Relaxed point defects in Cu3Al (Fm-3m)

Each is one defect in a periodic cell, named by the atoms that it adds and removes. Nearby atoms may have rearranged, and its site needn't be the most stable one. Unless it was free, the lattice is the bulk crystal's, which may come from another functional.

Ca in place of one Al atom (Al15CaCu48), relaxed in r2SCAN:
64
Lattice="-5.7816 5.7816 -5.7816 5.7816 5.7816 -5.7816 5.7816 -5.7816 -5.7816" pbc="T T T"
Cu 4.345 4.345 -15.89
Cu 7.218 1.455 -13
Cu 4.345 4.345 -13.018
Cu 7.218 4.327 -13
Cu 1.455 7.218 -13
Cu 4.327 7.218 -13
Al 2.891 0.006 -11.558
Al 0.006 2.891 -11.558
Cu 2.891 2.891 -11.601
Al 5.776 2.891 -11.558
Al 2.891 5.776 -11.558
Cu 1.369 1.369 -10.194
Cu 4.412 1.369 -10.194
Cu 1.369 4.412 -10.194
Cu 4.412 4.412 -10.194
Cu 7.218 -1.437 -10.108
Cu 7.237 1.437 -10.127
Cu 10.108 1.437 -10.127
Cu -1.437 7.218 -10.108
Cu 1.437 7.237 -10.127
Cu 1.437 10.108 -10.127
Al 0.006 0.006 -8.672
Cu 2.891 -0.038 -8.672
Al 5.776 0.006 -8.672
Cu 8.672 0 -8.672
Cu -0.038 2.891 -8.672
Ca 2.891 2.891 -8.672
Cu 5.82 2.891 -8.672
Al 0.006 5.776 -8.672
Cu 2.891 5.82 -8.672
Al 5.776 5.776 -8.672
Cu 0 8.672 -8.672
Cu 4.345 -4.327 -7.218
Cu 4.345 -1.455 -7.218
Cu 7.218 -1.437 -7.237
Cu 1.369 1.369 -7.151
Cu 4.412 1.369 -7.151
Cu -4.327 4.345 -7.218
Cu -1.455 4.345 -7.218
Cu 1.369 4.412 -7.151
Cu 4.412 4.412 -7.151
Cu -1.437 7.218 -7.237
Cu 2.891 -2.891 -5.782
Cu 0 0 -5.782
Al 2.891 0.006 -5.787
Cu 5.782 0 -5.782
Cu -2.891 2.891 -5.782
Al 0.006 2.891 -5.787
Al 5.776 2.891 -5.787
Cu 0 5.782 -5.782
Al 2.891 5.776 -5.787
Cu 2.891 2.891 -5.744
Cu 1.455 -1.437 -4.345
Cu 4.327 -1.437 -4.345
Cu 1.437 1.437 -4.327
Cu -1.437 1.455 -4.345
Cu -1.437 4.327 -4.345
Al 2.891 -2.891 -2.891
Cu 2.891 0 -2.891
Al -2.891 2.891 -2.891
Cu 0 2.891 -2.891
Al 2.891 2.891 -2.891
Cu 1.437 1.437 -1.455
Cu 0 0 0
